Relaxed point defects in SrPb2Hf2S7 (Cmc21)

Each is one defect in a periodic cell, named by the atoms that it adds and removes. Nearby atoms may have rearranged, and its site needn't be the most stable one. Unless it was free, the lattice is the bulk crystal's, which may come from another functional.

One S vacancy (Hf8Pb8S27Sr4, charge +2), loosely relaxed in r2SCAN:
47
Lattice="0 -6.757 7.0969 0 -6.757 -7.0969 12.4344 -3.3785 0" pbc="T T T"
S 10.412 -9.731 -4.968
S 2.15 -6.365 -5.011
Pb 7.784 -8.561 -4.042
Pb 4.659 -5.122 -4.03
Hf 9.957 -11.841 -3.644
S 0.029 -8.931 -3.626
Hf 2.49 -8.484 -3.543
S 7.524 -11.27 -3.409
S 4.914 -7.783 -3.316
Sr 0.001 -5.216 -3.077
S 9.588 -13.912 -2.18
S 9.644 -7.18 -2.191
S 2.989 -3.797 -2.172
S 2.945 -10.553 -2.089
S 10.341 -10.583 -1.368
S 2.008 -7.147 -1.388
Pb 7.927 -11.656 -0.58
Pb 4.513 -1.925 -0.649
Pb 4.672 -8.253 -0.531
Pb 7.822 -4.992 -0.54
S 0.017 -4.523 -0.159
Hf 9.804 -15.235 -0.059
S 12.343 -14.573 -0.149
Hf 9.958 -8.435 -0.055
Hf 2.159 -11.72 -0.008
Hf 2.43 -5.117 0.014
S 7.524 -8.963 0.138
S 4.922 -5.563 0.159
S 7.434 -2.274 0.185
Sr 0.015 -1.617 0.487
Sr 12.411 -11.652 0.571
S 9.627 -13.109 1.369
S 2.803 -9.752 1.365
S 9.692 -6.359 1.36
S 2.796 -3.018 1.419
S 10.421 -9.761 2.132
S 1.994 -6.362 2.165
Pb 7.778 -8.593 2.995
Pb 4.716 -5.213 2.987
Hf 9.957 -11.848 3.505
S 0.028 -8.999 3.533
Hf 2.456 -8.424 3.479
S 7.506 -11.279 3.737
S 4.916 -7.937 3.652
Sr 12.362 -8.503 4.007
S 10.393 -10.521 5.706
S 2.138 -7.098 5.734

One S vacancy (Hf8Pb8S27Sr4), loosely relaxed in r2SCAN:
47
Lattice="0 -6.757 7.0969 0 -6.757 -7.0969 12.4344 -3.3785 0" pbc="T T T"
S 10.47 -9.752 -4.955
S 1.952 -6.367 -4.964
Pb 7.805 -8.586 -4.097
S 12.429 -12.426 -3.639
Hf 9.958 -11.859 -3.617
Hf 2.441 -8.492 -3.631
S 4.915 -7.994 -3.58
S 7.529 -11.262 -3.401
Sr 0.009 -5.126 -3.019
S 9.573 -13.939 -2.178
S 9.666 -7.176 -2.172
S 2.819 -3.816 -2.21
S 2.894 -10.566 -2.132
S 10.358 -10.598 -1.364
S 2.062 -7.165 -1.444
Pb 4.651 -8.337 -0.672
Pb 7.835 -11.707 -0.556
Pb 7.716 -4.949 -0.599
Pb 4.591 -14.531 -0.177
S 12.409 -14.522 -0.126
Hf 2.528 -5.062 -0.089
S 0.015 -4.631 -0.075
Hf 9.889 -15.221 -0.043
Hf 2.285 -11.698 0.014
Hf 9.953 -8.45 -0.039
S 7.508 -9.012 0.164
S 4.948 -5.708 0.161
S 7.486 -2.268 0.174
Sr 12.421 -5.056 0.492
Sr 0.06 -8.202 0.572
S 9.634 -6.349 1.344
S 2.782 -2.976 1.327
S 9.637 -13.109 1.36
S 2.946 -9.71 1.389
S 10.407 -9.734 2.168
S 2.077 -6.376 2.169
Pb 4.643 -12.087 2.639
Pb 7.732 -8.636 3.031
Pb 4.673 -5.204 2.986
Hf 9.992 -11.846 3.504
S 0.041 -8.965 3.464
Hf 2.567 -8.441 3.624
S 7.517 -11.329 3.664
S 4.959 -7.795 3.943
Sr 0.009 -5.217 4.06
S 10.418 -10.522 5.697
S 2.014 -7.101 5.761

One S vacancy (Hf8Pb8S27Sr4, charge +1, atomic moments summing to 0.4 μB), loosely relaxed in r2SCAN:
47
Lattice="0 -6.757 7.0969 0 -6.757 -7.0969 12.4344 -3.3785 0" pbc="T T T"
S 10.46 -9.744 -4.969
S 2.027 -6.376 -5
Pb 7.813 -8.579 -4.076
S 0.019 -9.03 -3.669
Hf 9.966 -11.86 -3.647
Hf 2.463 -8.509 -3.624
S 4.911 -7.882 -3.493
S 7.536 -11.275 -3.425
Sr 0.023 -5.152 -3.046
S 2.874 -3.869 -2.253
S 9.583 -13.936 -2.19
S 9.678 -7.181 -2.179
S 2.925 -10.582 -2.138
S 10.361 -10.605 -1.38
S 2.052 -7.189 -1.438
Pb 4.671 -8.351 -0.651
Pb 7.898 -11.695 -0.589
Pb 7.743 -4.942 -0.559
S 12.375 -14.498 -0.139
Hf 2.525 -5.102 -0.082
S 0.031 -4.633 -0.095
Hf 9.845 -15.228 -0.05
Hf 2.215 -11.693 0.002
Hf 9.954 -8.458 -0.05
S 4.951 -5.72 0.148
S 7.522 -9.013 0.15
S 7.443 -2.243 0.175
Sr 12.418 -5.073 0.47
Sr 0.033 -8.193 0.582
S 9.66 -6.364 1.337
S 2.844 -2.981 1.308
S 9.63 -13.108 1.366
S 2.911 -9.725 1.378
S 10.401 -9.742 2.164
S 2.076 -6.378 2.161
Pb 4.598 -11.942 2.938
Pb 7.756 -8.62 3.021
Pb 4.694 -5.231 2.98
Hf 9.967 -11.85 3.51
S 0.035 -8.969 3.492
Hf 2.525 -8.433 3.589
S 7.5 -11.305 3.714
Sr 12.421 -8.58 4.041
S 4.936 -7.846 3.955
S 10.405 -10.516 5.704
S 1.987 -7.096 5.736
Pb 4.564 -7.819 6.849

One S vacancy (Hf8Pb8S27Sr4, charge -2), loosely relaxed in r2SCAN:
47
Lattice="0 -6.757 7.0969 0 -6.757 -7.0969 12.4344 -3.3785 0" pbc="T T T"
S 2.018 -6.417 -4.952
S 10.476 -9.745 -4.894
Pb 7.801 -8.607 -4.149
Pb 4.65 -5.19 -4.124
S 12.428 -12.422 -3.68
Hf 9.99 -11.851 -3.591
Hf 2.46 -8.536 -3.58
S 7.522 -11.271 -3.36
S 4.919 -7.887 -3.372
Sr 0.041 -5.159 -3
S 2.79 -10.602 -2.165
S 9.622 -7.178 -2.167
S 9.629 -13.916 -2.144
S 2.797 -3.765 -2.14
S 10.47 -10.547 -1.374
S 1.974 -7.173 -1.398
Pb 4.627 -8.321 -0.597
Pb 7.788 -4.884 -0.567
Pb 7.804 -11.735 -0.546
S 0.044 -11.416 -0.132
S 12.432 -7.839 -0.098
Hf 9.983 -15.203 -0.026
Hf 2.52 -11.763 0.043
Hf 9.989 -8.436 -0.048
Hf 2.468 -5.072 -0.042
S 4.92 -5.662 0.123
S 4.977 -12.268 0.179
S 7.528 -9.017 0.16
S 7.57 -2.26 0.209
Sr 0.091 -1.52 0.514
Sr 0.04 -8.428 0.601
S 9.75 -13.121 1.405
S 2.756 -9.747 1.411
S 9.631 -6.339 1.376
S 2.792 -2.976 1.361
S 10.439 -9.736 2.162
S 1.988 -6.34 2.18
Pb 4.602 -5.218 2.939
Pb 7.795 -8.593 2.997
Hf 9.997 -11.844 3.528
Hf 2.514 -8.486 3.471
S 0.048 -8.9 3.625
S 4.951 -7.868 3.57
S 7.518 -11.271 3.695
Sr 12.419 -8.55 4.083
S 10.408 -10.553 5.716
Pb 4.085 -8.04 6.348

One S vacancy (Hf8Pb8S27Sr4, charge -1, atomic moments summing to 0.6 μB), loosely relaxed in r2SCAN:
47
Lattice="0 -6.757 7.0969 0 -6.757 -7.0969 12.4344 -3.3785 0" pbc="T T T"
S 10.479 -9.742 -4.902
S 2.04 -6.394 -4.941
Pb 7.794 -8.622 -4.14
Pb 4.661 -5.233 -4.078
S 12.426 -12.388 -3.663
Hf 9.978 -11.839 -3.597
Hf 2.464 -8.509 -3.58
S 4.928 -7.918 -3.363
S 7.524 -11.273 -3.342
Sr 0.043 -5.153 -2.999
S 9.65 -13.928 -2.162
S 2.781 -10.606 -2.18
S 9.636 -7.192 -2.194
S 2.79 -3.752 -2.14
S 10.464 -10.538 -1.369
S 1.985 -7.16 -1.401
Pb 4.663 -8.306 -0.57
Pb 7.785 -4.913 -0.577
Pb 7.803 -11.691 -0.523
S 0.049 -11.49 -0.151
Hf 10.002 -8.437 -0.051
S -0.001 -4.444 -0.085
Hf 9.953 -15.237 -0.044
Hf 2.532 -11.761 0.022
Hf 2.468 -5.069 -0.037
S 4.919 -5.651 0.13
S 4.985 -12.245 0.204
S 7.533 -8.98 0.158
S 7.569 -2.284 0.187
Sr 0.099 -1.486 0.513
Sr 0.045 -8.446 0.551
S 9.775 -13.135 1.37
S 2.764 -9.734 1.374
S 9.624 -6.329 1.368
S 2.782 -2.98 1.382
S 10.43 -9.745 2.143
S 1.999 -6.35 2.179
Pb 7.794 -8.6 3.007
Pb 4.614 -5.214 2.953
Hf 2.528 -8.507 3.445
Hf 9.988 -11.854 3.511
S 7.522 -11.299 3.646
S 0.049 -8.899 3.591
S 4.936 -7.87 3.614
Sr 12.421 -8.524 4.028
S 10.399 -10.58 5.705
Pb 4.091 -8.019 6.401
